Relaxed surfaces of Y2IrO6 (P21/c)

Miller indices refer to the conventional cell with roughly a = 5.4 Å, b = 5.8 Å, c = 9.0 Å, beta = 120.2°. A slab's termination, or an adsorbate's site, needn't be the most stable one. Unless it was free, the lattice is the bulk crystal's, which may come from another functional.

A (001) slab (8 Ir, 48 O and 16 Y atoms, net moment 6 μB), relaxed in r2SCAN with the first 32 atoms held:
72
Lattice="5.8235 0 0 0 10.6084 0 0 0 30.4845" pbc="T T F"
Ir 2.912 1.574 12.085
Ir 2.912 6.878 12.085
O 1.943 5.258 12.483
O 1.943 10.563 12.483
O 4.525 0.726 12.723
O 4.525 6.03 12.723
O 2.517 2.209 13.846
O 2.517 7.513 13.846
Y 3.427 4.258 13.928
Y 3.427 9.562 13.928
Y 0.515 1.182 14.038
Y 0.515 6.486 14.038
O 5.428 3.232 14.119
O 5.428 8.536 14.119
O 1.613 4.714 15.242
O 1.613 10.018 15.242
O 4.855 0.182 15.483
O 4.855 5.486 15.483
Ir 0 3.866 15.881
Ir 0 9.171 15.881
O 0.969 2.247 16.279
O 0.969 7.551 16.279
O 4.21 3.019 16.519
O 4.21 8.323 16.519
O 0.395 4.501 17.643
O 0.395 9.805 17.643
Y 5.309 1.247 17.724
Y 5.309 6.551 17.724
Y 2.397 3.475 17.834
Y 2.397 8.779 17.834
O 3.307 0.22 17.915
O 3.307 5.524 17.915
O 0.124 9.677 6.463
O 5.108 5.383 6.749
Ir 5.602 9.814 8.097
O 4.461 0.63 8.224
Ir 5.376 4.708 8.265
O 0.737 3.301 8.868
O 4.036 3.588 8.922
O 0.85 8.45 8.927
O 4.218 8.812 8.87
O 0.841 0.267 9.203
O 0.699 5.637 9.435
Y 5.277 1.917 9.984
Y 2.406 9.485 10.204
Y 2.275 4.189 10.263
O 3.322 6.233 10.321
Y 5.341 7.287 10.265
O 3.312 0.876 10.376
O 1.273 2.365 11.403
O 1.296 7.745 11.498
O 3.853 3.196 11.669
O 3.879 8.516 11.689
O 1.28 7.064 18.961
O 1.277 1.755 19.069
O 3.939 7.761 19.222
O 4.051 2.388 19.398
Ir 2.824 6.161 19.67
Ir 2.924 0.793 19.769
O 1.846 4.535 20.032
O 2.09 9.788 20.097
O 4.41 5.376 20.377
O 4.574 0.086 20.612
Y 0.207 1.759 21.041
Y 3.972 8.558 21.295
O 2.419 6.915 21.37
O 2.386 1.621 21.479
Y 3.304 3.71 21.61
Y 0.465 5.641 21.808
O 5.405 3.441 22.056
O 5.388 7.521 22.254
O 2.083 4.751 22.928

A (10-2) slab (10 Ir, 60 O and 20 Y atoms), relaxed in r2SCAN with the first 34 atoms held:
90
Lattice="5.8235 0 0 0 9.6912 0 0 0 35.1063" pbc="T T F"
O 4.21 1.027 13.665
O 4.525 5.873 13.665
Y 5.309 3.072 14.305
Y 3.427 7.918 14.305
O 0.969 1.318 14.419
O 1.943 6.164 14.419
O 3.307 3.86 14.99
O 5.428 8.706 14.99
O 0.395 4.282 15.961
O 2.517 9.128 15.961
O 4.855 1.978 16.532
O 3.881 6.824 16.532
Y 0.515 0.225 16.646
Y 2.397 5.07 16.646
O 1.613 2.269 17.286
O 1.298 7.115 17.286
Ir 0 3.297 17.553
Ir 2.912 8.142 17.553
O 4.21 4.324 17.821
O 4.525 9.169 17.821
Y 3.427 1.523 18.46
Y 5.309 6.369 18.46
O 0.969 4.615 18.575
O 1.943 9.46 18.575
O 5.428 2.311 19.145
O 3.307 7.157 19.145
O 2.517 2.733 20.116
O 0.395 7.579 20.116
O 3.881 0.429 20.687
O 4.855 5.275 20.687
Y 0.515 3.521 20.801
Y 2.397 8.367 20.801
O 1.298 0.72 21.441
O 1.613 5.566 21.441
O 2.36 2.713 7.755
O 0.55 7.559 7.754
O 4.883 5.067 8.25
O 3.852 0.221 8.25
Y 0.535 3.449 8.81
Y 2.376 8.295 8.809
O 1.213 0.614 8.945
O 1.698 5.46 8.944
Ir 2.891 1.586 9.13
Ir 0.02 6.432 9.13
O 4.517 2.538 9.524
O 4.217 7.384 9.524
Y 3.465 4.672 10.197
Y 5.27 9.517 10.197
O 2.009 2.894 10.367
O 0.902 7.74 10.367
O 3.188 0.458 10.729
O 5.547 5.304 10.728
O 0.37 1.02 11.817
O 2.542 5.866 11.817
Y 2.417 1.75 12.438
O 3.901 3.537 12.389
Y 0.494 6.596 12.438
O 4.835 8.383 12.389
O 1.302 3.827 13.123
O 1.609 8.673 13.123
Ir 0.003 0 13.407
Ir 2.908 4.846 13.407
Ir 2.915 1.747 21.699
Ir 5.82 6.593 21.699
O 4.521 2.766 21.983
O 4.214 7.612 21.983
O 1.923 3.056 22.718
Y 3.406 4.843 22.668
O 0.989 7.902 22.718
Y 5.329 9.689 22.669
O 3.282 0.727 23.289
O 5.454 5.573 23.289
O 0.277 1.29 24.378
O 2.635 6.135 24.378
O 3.814 3.699 24.739
O 4.921 8.544 24.739
Y 2.359 1.921 24.909
Y 0.553 6.767 24.909
O 1.306 4.055 25.582
O 1.606 8.901 25.582
Ir 5.803 0.161 25.977
Ir 2.932 5.007 25.976
O 4.125 1.133 26.162
O 4.61 5.979 26.161
Y 5.288 3.144 26.297
Y 3.447 7.99 26.297
O 0.94 1.526 26.856
O 1.972 6.372 26.856
O 3.463 3.88 27.352
O 5.273 8.725 27.352
